Relaxed structures from a DFT study of the gas-phase abstraction CoCl2 + H → CoCl + HCl

They can include metastable forms and fragments. Learned potentials proposed many of the starting structures.

The reactants' complex (2 Cl, 1 Co and 1 H atoms, triplet), relaxed in ωB97X-D3(BJ):
4
pbc="F F F"
Co -0.259 -0.177 0.114
Cl 1.019 -1.455 1.143
Cl -1.626 1.041 -0.875
H 0.866 0.591 -0.382
